Relaxed structures from a DFT study of SiClI3 adsorbed on Ni/Si-terminated NiSi(111)

They can include metastable forms and reference structures, such as a clean host or a free molecule. Learned potentials proposed many of the starting structures, and made any amorphous part.

A slab (ClI3Ni42Si49), relaxed in rev-vdW-DF2 with the first 51 atoms held:
95
Lattice="12.2077 0 0 -3.6401 9.4845 0 0 0 27.5" pbc="T T F"
Si 10.925 0.632 6
Si 5.643 3.794 6
Si 0.36 6.955 6
Ni 10.224 2.833 6.214
Ni 4.942 5.995 6.214
Ni -0.341 9.156 6.214
Si 5.426 0.475 6.349
Si 0.144 3.637 6.349
Si 7.069 6.798 6.349
Si 1.746 1.488 6.425
Si 8.671 4.65 6.425
Si 3.389 7.811 6.425
Ni 3.874 2.291 6.56
Ni -1.409 5.453 6.56
Ni 5.516 8.614 6.56
Si 8.455 1.331 6.774
Si 3.172 4.492 6.774
Si -2.11 7.654 6.774
Ni 6.365 2.25 7.511
Ni 1.083 5.412 7.511
Ni 8.008 8.573 7.511
Ni -0.119 1.743 7.78
Ni 6.806 4.905 7.78
Ni 1.523 8.066 7.78
Si 9.998 2.662 8.517
Si 4.716 5.824 8.517
Si -0.567 8.985 8.517
Ni 2.372 1.702 8.731
Ni 9.297 4.863 8.731
Ni 4.015 8.025 8.731
Si 6.102 0.357 8.942
Si 4.499 2.505 8.866
Si 0.82 3.518 8.942
Si -0.783 5.667 8.866
Si 7.745 6.68 8.942
Si 6.142 8.828 8.866
Ni 8.229 1.16 9.077
Ni 2.947 4.321 9.077
Ni -2.336 7.483 9.077
Si 0.603 0.2 9.291
Si 7.528 3.361 9.291
Si 2.246 6.522 9.291
Ni 10.721 1.119 10.028
Ni 5.438 4.28 10.028
Ni 0.156 7.441 10.028
Ni 4.236 0.612 10.296
Ni -1.046 3.773 10.296
Ni 5.879 6.934 10.296
Si 2.147 1.531 11.033
Si 9.072 4.692 11.033
Si 3.789 7.854 11.033
Ni 6.724 0.554 11.228
Ni 1.432 3.725 11.249
Ni 8.367 6.878 11.227
Si 8.861 1.338 11.421
Si 3.577 4.5 11.418
Si -1.704 7.673 11.41
Si 5.174 2.362 11.491
Si -0.111 5.543 11.456
Si 6.811 8.688 11.486
Ni 0.38 0 11.57
Ni 7.306 3.166 11.574
Ni 2.028 6.328 11.574
Si -0.311 2.217 11.782
Si 6.608 5.385 11.8
Si 1.325 8.549 11.796
Ni 4.49 6.296 12.537
Ni -0.797 9.459 12.546
Ni 9.752 3.133 12.555
Ni -1.992 5.785 12.828
Ni 3.296 2.608 12.861
Ni 4.928 8.93 12.86
Si 6.557 0.293 13.635
Si 8.205 6.609 13.631
Ni 5.717 2.522 13.724
Si 1.288 3.413 13.659
Ni 0.458 5.675 13.678
Ni 7.37 8.836 13.711
Si 0.936 0.035 13.928
Si 7.849 3.188 13.947
Si 2.591 6.37 13.931
Si 9.495 1.225 14.033
Ni -0.504 1.852 13.974
Si 4.219 4.405 14.043
Ni 6.431 5.021 13.997
Si -1.057 7.552 14.033
Ni 1.149 8.181 13.988
Si -1.068 4.075 14.14
Si 4.197 0.9 14.249
Si 5.842 7.225 14.246
I 9.688 4.501 16.825
I 1.529 4.315 17.357
I 11.462 1.027 17.833
Si -0.634 3.452 18.115
Cl -0.945 3.95 20.084

A slab (ClI3Ni42Si49), relaxed in rev-vdW-DF2 with the first 51 atoms held:
95
Lattice="12.2077 0 0 -3.6401 9.4845 0 0 0 27.5" pbc="T T F"
Si 10.925 0.632 6
Si 5.643 3.794 6
Si 0.36 6.955 6
Ni 10.224 2.833 6.214
Ni 4.942 5.995 6.214
Ni -0.341 9.156 6.214
Si 5.426 0.475 6.349
Si 0.144 3.637 6.349
Si 7.069 6.798 6.349
Si 1.746 1.488 6.425
Si 8.671 4.65 6.425
Si 3.389 7.811 6.425
Ni 3.874 2.291 6.56
Ni -1.409 5.453 6.56
Ni 5.516 8.614 6.56
Si 8.455 1.331 6.774
Si 3.172 4.492 6.774
Si -2.11 7.654 6.774
Ni 6.365 2.25 7.511
Ni 1.083 5.412 7.511
Ni 8.008 8.573 7.511
Ni -0.119 1.743 7.78
Ni 6.806 4.905 7.78
Ni 1.523 8.066 7.78
Si 9.998 2.662 8.517
Si 4.716 5.824 8.517
Si -0.567 8.985 8.517
Ni 2.372 1.702 8.731
Ni 9.297 4.863 8.731
Ni 4.015 8.025 8.731
Si 6.102 0.357 8.942
Si 4.499 2.505 8.866
Si 0.82 3.518 8.942
Si -0.783 5.667 8.866
Si 7.745 6.68 8.942
Si 6.142 8.828 8.866
Ni 8.229 1.16 9.077
Ni 2.947 4.321 9.077
Ni -2.336 7.483 9.077
Si 0.603 0.2 9.291
Si 7.528 3.361 9.291
Si 2.246 6.522 9.291
Ni 10.721 1.119 10.028
Ni 5.438 4.28 10.028
Ni 0.156 7.441 10.028
Ni 4.236 0.612 10.296
Ni -1.046 3.773 10.296
Ni 5.879 6.934 10.296
Si 2.147 1.531 11.033
Si 9.072 4.692 11.033
Si 3.789 7.854 11.033
Ni 1.441 3.717 11.222
Ni 8.368 6.878 11.226
Ni 6.715 0.565 11.25
Si 8.86 1.34 11.417
Si 3.577 4.514 11.406
Si -1.704 7.662 11.421
Si 5.171 2.382 11.459
Si -0.113 5.527 11.489
Si 6.818 8.684 11.493
Ni 0.382 0.008 11.578
Ni 7.309 3.168 11.579
Ni 2.023 6.324 11.572
Si -0.318 2.226 11.8
Si 6.609 5.391 11.794
Si 1.33 8.541 11.781
Ni 9.769 3.135 12.538
Ni 4.488 6.3 12.546
Ni -0.816 9.457 12.56
Ni 3.288 2.625 12.824
Ni -1.998 5.769 12.859
Ni 4.938 8.93 12.859
Si 1.278 3.452 13.624
Si 8.196 6.625 13.632
Si 6.57 0.261 13.655
Ni 5.735 2.51 13.691
Ni 0.445 5.681 13.716
Ni 7.358 8.85 13.727
Si 7.869 3.203 13.939
Si 2.58 6.366 13.931
Si 0.925 0.034 13.958
Si 9.501 1.243 14.038
Ni -0.497 1.864 13.996
Si 4.223 4.395 14.015
Ni 6.434 5.023 13.983
Si -1.071 7.544 14.036
Ni 1.134 8.179 13.97
Si 4.202 0.919 14.148
Si -1.084 4.067 14.242
Si 5.834 7.227 14.268
I 2.627 1.194 16.764
I 2.688 9.098 17.484
I 5.726 3.583 17.803
Si 4.742 1.369 18.129
Cl 4.183 1.113 20.09

A slab (ClI3Ni42Si49), relaxed in rev-vdW-DF2 with the first 51 atoms held:
95
Lattice="12.2077 0 0 -3.6401 9.4845 0 0 0 27.5" pbc="T T F"
Si 10.925 0.632 6
Si 5.643 3.794 6
Si 0.36 6.955 6
Ni 10.224 2.833 6.214
Ni 4.942 5.995 6.214
Ni -0.341 9.156 6.214
Si 5.426 0.475 6.349
Si 0.144 3.637 6.349
Si 7.069 6.798 6.349
Si 1.746 1.488 6.425
Si 8.671 4.65 6.425
Si 3.389 7.811 6.425
Ni 3.874 2.291 6.56
Ni -1.409 5.453 6.56
Ni 5.516 8.614 6.56
Si 8.455 1.331 6.774
Si 3.172 4.492 6.774
Si -2.11 7.654 6.774
Ni 6.365 2.25 7.511
Ni 1.083 5.412 7.511
Ni 8.008 8.573 7.511
Ni -0.119 1.743 7.78
Ni 6.806 4.905 7.78
Ni 1.523 8.066 7.78
Si 9.998 2.662 8.517
Si 4.716 5.824 8.517
Si -0.567 8.985 8.517
Ni 2.372 1.702 8.731
Ni 9.297 4.863 8.731
Ni 4.015 8.025 8.731
Si 6.102 0.357 8.942
Si 4.499 2.505 8.866
Si 0.82 3.518 8.942
Si -0.783 5.667 8.866
Si 7.745 6.68 8.942
Si 6.142 8.828 8.866
Ni 8.229 1.16 9.077
Ni 2.947 4.321 9.077
Ni -2.336 7.483 9.077
Si 0.603 0.2 9.291
Si 7.528 3.361 9.291
Si 2.246 6.522 9.291
Ni 10.721 1.119 10.028
Ni 5.438 4.28 10.028
Ni 0.156 7.441 10.028
Ni 4.236 0.612 10.296
Ni -1.046 3.773 10.296
Ni 5.879 6.934 10.296
Si 2.147 1.531 11.033
Si 9.072 4.692 11.033
Si 3.789 7.854 11.033
Ni 6.715 0.561 11.246
Ni 1.442 3.715 11.226
Ni 8.367 6.878 11.229
Si 8.859 1.339 11.415
Si 3.578 4.51 11.414
Si -1.703 7.664 11.418
Si 5.17 2.379 11.466
Si -0.111 5.527 11.484
Si 6.816 8.687 11.486
Ni 0.382 0.004 11.572
Ni 7.308 3.166 11.575
Ni 2.025 6.325 11.57
Si -0.316 2.225 11.796
Si 6.608 5.387 11.796
Si 1.328 8.541 11.79
Ni 9.768 3.135 12.539
Ni 4.487 6.3 12.545
Ni -0.813 9.459 12.559
Ni 3.288 2.623 12.843
Ni -1.996 5.771 12.855
Ni 4.935 8.93 12.856
Si 1.279 3.445 13.639
Si 8.201 6.615 13.636
Si 6.57 0.272 13.657
Ni 5.736 2.519 13.692
Ni 0.444 5.686 13.707
Ni 7.363 8.845 13.716
Si 0.927 0.04 13.946
Si 7.867 3.207 13.937
Si 2.579 6.366 13.928
Si 9.499 1.239 14.026
Ni -0.5 1.862 13.989
Si 4.22 4.396 14.037
Ni 6.429 5.021 13.987
Si -1.068 7.549 14.03
Ni 1.141 8.182 13.987
Si 4.211 0.917 14.161
Si -1.081 4.069 14.228
Si 5.843 7.225 14.245
I 3.141 0.81 16.899
I 1.489 4.46 17.405
I 11.418 1.163 17.898
Si 1.432 2.147 18.229
Cl 1.947 2.087 20.224

A slab (ClI3Ni42Si49), relaxed in rev-vdW-DF2 with the first 51 atoms held:
95
Lattice="12.2077 0 0 -3.6401 9.4845 0 0 0 27.5" pbc="T T F"
Si 10.925 0.632 6
Si 5.643 3.794 6
Si 0.36 6.955 6
Ni 10.224 2.833 6.214
Ni 4.942 5.995 6.214
Ni -0.341 9.156 6.214
Si 5.426 0.475 6.349
Si 0.144 3.637 6.349
Si 7.069 6.798 6.349
Si 1.746 1.488 6.425
Si 8.671 4.65 6.425
Si 3.389 7.811 6.425
Ni 3.874 2.291 6.56
Ni -1.409 5.453 6.56
Ni 5.516 8.614 6.56
Si 8.455 1.331 6.774
Si 3.172 4.492 6.774
Si -2.11 7.654 6.774
Ni 6.365 2.25 7.511
Ni 1.083 5.412 7.511
Ni 8.008 8.573 7.511
Ni -0.119 1.743 7.78
Ni 6.806 4.905 7.78
Ni 1.523 8.066 7.78
Si 9.998 2.662 8.517
Si 4.716 5.824 8.517
Si -0.567 8.985 8.517
Ni 2.372 1.702 8.731
Ni 9.297 4.863 8.731
Ni 4.015 8.025 8.731
Si 6.102 0.357 8.942
Si 4.499 2.505 8.866
Si 0.82 3.518 8.942
Si -0.783 5.667 8.866
Si 7.745 6.68 8.942
Si 6.142 8.828 8.866
Ni 8.229 1.16 9.077
Ni 2.947 4.321 9.077
Ni -2.336 7.483 9.077
Si 0.603 0.2 9.291
Si 7.528 3.361 9.291
Si 2.246 6.522 9.291
Ni 10.721 1.119 10.028
Ni 5.438 4.28 10.028
Ni 0.156 7.441 10.028
Ni 4.236 0.612 10.296
Ni -1.046 3.773 10.296
Ni 5.879 6.934 10.296
Si 2.147 1.531 11.033
Si 9.072 4.692 11.033
Si 3.789 7.854 11.033
Ni 6.714 0.563 11.25
Ni 1.442 3.716 11.227
Ni 8.366 6.877 11.228
Si 8.86 1.339 11.418
Si 3.578 4.512 11.41
Si -1.704 7.661 11.422
Si 5.172 2.382 11.455
Si -0.114 5.527 11.486
Si 6.817 8.685 11.491
Ni 0.381 0.005 11.575
Ni 7.31 3.167 11.574
Ni 2.023 6.323 11.57
Si -0.317 2.224 11.8
Si 6.608 5.388 11.796
Si 1.331 8.54 11.782
Ni 9.773 3.135 12.537
Ni 4.486 6.298 12.546
Ni -0.813 9.457 12.556
Ni 3.29 2.624 12.827
Ni -1.997 5.769 12.861
Ni 4.939 8.931 12.861
Si 1.28 3.447 13.632
Si 8.199 6.616 13.635
Si 6.571 0.251 13.66
Ni 5.742 2.513 13.676
Ni 0.445 5.675 13.71
Ni 7.359 8.845 13.724
Si 0.924 0.027 13.948
Si 7.874 3.21 13.93
Si 2.578 6.359 13.927
Si 9.502 1.244 14.043
Ni -0.494 1.861 13.997
Si 4.226 4.391 14.033
Ni 6.431 5.019 13.988
Si -1.07 7.549 14.034
Ni 1.137 8.175 13.975
Si 4.215 0.915 14.138
Si -1.083 4.064 14.246
Si 5.838 7.224 14.249
I 2.799 1.354 16.828
I 6.851 1.153 17.34
I 0.927 7.359 17.834
Si 4.688 0.299 18.11
Cl 4.388 0.806 20.078

A slab (ClI3Ni42Si49), relaxed in rev-vdW-DF2 with the first 51 atoms held:
95
Lattice="12.2077 0 0 -3.6401 9.4845 0 0 0 27.5" pbc="T T F"
Si 10.925 0.632 6
Si 5.643 3.794 6
Si 0.36 6.955 6
Ni 10.224 2.833 6.214
Ni 4.942 5.995 6.214
Ni -0.341 9.156 6.214
Si 5.426 0.475 6.349
Si 0.144 3.637 6.349
Si 7.069 6.798 6.349
Si 1.746 1.488 6.425
Si 8.671 4.65 6.425
Si 3.389 7.811 6.425
Ni 3.874 2.291 6.56
Ni -1.409 5.453 6.56
Ni 5.516 8.614 6.56
Si 8.455 1.331 6.774
Si 3.172 4.492 6.774
Si -2.11 7.654 6.774
Ni 6.365 2.25 7.511
Ni 1.083 5.412 7.511
Ni 8.008 8.573 7.511
Ni -0.119 1.743 7.78
Ni 6.806 4.905 7.78
Ni 1.523 8.066 7.78
Si 9.998 2.662 8.517
Si 4.716 5.824 8.517
Si -0.567 8.985 8.517
Ni 2.372 1.702 8.731
Ni 9.297 4.863 8.731
Ni 4.015 8.025 8.731
Si 6.102 0.357 8.942
Si 4.499 2.505 8.866
Si 0.82 3.518 8.942
Si -0.783 5.667 8.866
Si 7.745 6.68 8.942
Si 6.142 8.828 8.866
Ni 8.229 1.16 9.077
Ni 2.947 4.321 9.077
Ni -2.336 7.483 9.077
Si 0.603 0.2 9.291
Si 7.528 3.361 9.291
Si 2.246 6.522 9.291
Ni 10.721 1.119 10.028
Ni 5.438 4.28 10.028
Ni 0.156 7.441 10.028
Ni 4.236 0.612 10.296
Ni -1.046 3.773 10.296
Ni 5.879 6.934 10.296
Si 2.147 1.531 11.033
Si 9.072 4.692 11.033
Si 3.789 7.854 11.033
Ni 6.725 0.555 11.228
Ni 1.433 3.723 11.246
Ni 8.367 6.877 11.227
Si 8.862 1.342 11.418
Si 3.576 4.502 11.415
Si -1.704 7.671 11.414
Si 5.173 2.364 11.487
Si -0.112 5.54 11.465
Si 6.814 8.688 11.484
Ni 0.383 0.001 11.571
Ni 7.307 3.165 11.571
Ni 2.026 6.328 11.575
Si -0.315 2.219 11.79
Si 6.608 5.386 11.797
Si 1.326 8.549 11.795
Ni 4.485 6.297 12.543
Ni -0.797 9.461 12.546
Ni 9.752 3.136 12.56
Ni -1.994 5.783 12.838
Ni 3.291 2.607 12.856
Ni 4.929 8.934 12.854
Si 6.558 0.293 13.635
Si 8.205 6.605 13.636
Ni 5.72 2.523 13.718
Si 1.285 3.435 13.656
Ni 0.452 5.681 13.69
Ni 7.37 8.846 13.708
Si 0.936 0.04 13.933
Si 7.851 3.205 13.944
Si 2.582 6.367 13.938
Si 9.498 1.227 14.032
Ni -0.501 1.86 13.986
Si 4.213 4.399 14.024
Ni 6.422 5.027 13.991
Si -1.064 7.556 14.037
Ni 1.146 8.183 13.986
Si 4.201 0.902 14.243
Si -1.075 4.08 14.166
Si 5.845 7.236 14.228
I 10.078 4.08 16.89
Cl 8.46 7.386 17.262
I 6.145 4.586 17.858
Si 8.396 5.521 18.142
I 9.018 5.723 20.51
